Relaxed structures from a DFT study of the hcp Ru(0001) / Si-terminated fluorite CoSi2(111) junction

They can include metastable forms and reference structures, such as a clean host or a free molecule. Learned potentials proposed many of the starting structures, and made any amorphous part.

One of the parted halves (36 Co and 72 Si atoms), relaxed in r2SCAN with the first 54 atoms held:
108
Lattice="11.0467 0 0 -5.5233 9.5667 0 0 0 35" pbc="T T F"
Si -0.458 2.388 23.025
Si 3.224 2.388 23.025
Si 6.907 2.388 23.025
Si -2.299 5.577 23.025
Si 1.383 5.577 23.025
Si 5.066 5.577 23.025
Si -4.14 8.766 23.025
Si -0.458 8.766 23.025
Si 3.224 8.766 23.025
Co 1.383 1.325 23.84
Co 5.066 1.325 23.84
Co 8.748 1.325 23.84
Co -0.458 4.514 23.84
Co 3.224 4.514 23.84
Co 6.907 4.514 23.84
Co -2.299 7.703 23.84
Co 1.383 7.703 23.84
Co 5.066 7.703 23.84
Si 3.224 0.262 24.656
Si 6.907 0.262 24.656
Si 10.589 0.262 24.656
Si 1.383 3.451 24.656
Si 5.066 3.451 24.656
Si 8.748 3.451 24.656
Si -0.458 6.64 24.656
Si 3.224 6.64 24.656
Si 6.907 6.64 24.656
Si 1.383 1.325 26.147
Si 5.066 1.325 26.147
Si 8.748 1.325 26.147
Si -0.458 4.514 26.147
Si 3.224 4.514 26.147
Si 6.907 4.514 26.147
Si -2.299 7.703 26.147
Si 1.383 7.703 26.147
Si 5.066 7.703 26.147
Co 3.224 0.262 26.962
Co 6.907 0.262 26.962
Co 10.589 0.262 26.962
Co 1.383 3.451 26.962
Co 5.066 3.451 26.962
Co 8.748 3.451 26.962
Co -0.458 6.64 26.962
Co 3.224 6.64 26.962
Co 6.907 6.64 26.962
Si -0.458 2.388 27.778
Si 3.224 2.388 27.778
Si 6.907 2.388 27.778
Si -2.299 5.577 27.778
Si 1.383 5.577 27.778
Si 5.066 5.577 27.778
Si -4.14 8.766 27.778
Si -0.458 8.766 27.778
Si 3.224 8.766 27.778
Si 1.372 1.33 16.87
Si 5.055 1.328 16.871
Si 8.739 1.328 16.872
Si -0.47 4.518 16.871
Si 3.215 4.518 16.871
Si 6.896 4.519 16.87
Si -2.308 7.706 16.871
Si 1.373 7.708 16.872
Si 5.055 7.705 16.871
Co 3.212 0.268 17.584
Co 6.897 0.269 17.587
Co 10.579 0.266 17.586
Co 1.372 3.457 17.585
Co 5.054 3.455 17.586
Co 8.736 3.456 17.585
Co -0.468 6.645 17.586
Co 3.214 6.645 17.586
Co 6.897 6.646 17.586
Si -0.47 2.393 18.408
Si 3.212 2.393 18.408
Si 6.895 2.394 18.409
Si -2.31 5.582 18.408
Si 1.372 5.582 18.409
Si 5.054 5.582 18.408
Si -4.151 8.771 18.41
Si -0.469 8.772 18.408
Si 3.213 8.771 18.408
Si 3.216 0.265 19.888
Si 6.899 0.265 19.89
Si 10.581 0.265 19.889
Si 1.375 3.454 19.889
Si 5.057 3.453 19.889
Si 8.74 3.454 19.889
Si -0.466 6.643 19.889
Si 3.216 6.643 19.889
Si 6.899 6.643 19.889
Co -0.467 2.392 20.717
Co 3.215 2.391 20.717
Co 6.898 2.391 20.719
Co -2.308 5.58 20.718
Co 1.374 5.58 20.718
Co 5.056 5.58 20.717
Co -4.149 8.769 20.718
Co -0.467 8.769 20.717
Co 3.216 8.769 20.718
Si 1.374 1.329 21.533
Si 5.056 1.329 21.533
Si 8.739 1.329 21.533
Si -0.467 4.518 21.533
Si 3.215 4.517 21.533
Si 6.897 4.518 21.533
Si -2.308 7.706 21.534
Si 1.374 7.707 21.533
Si 5.057 7.706 21.533
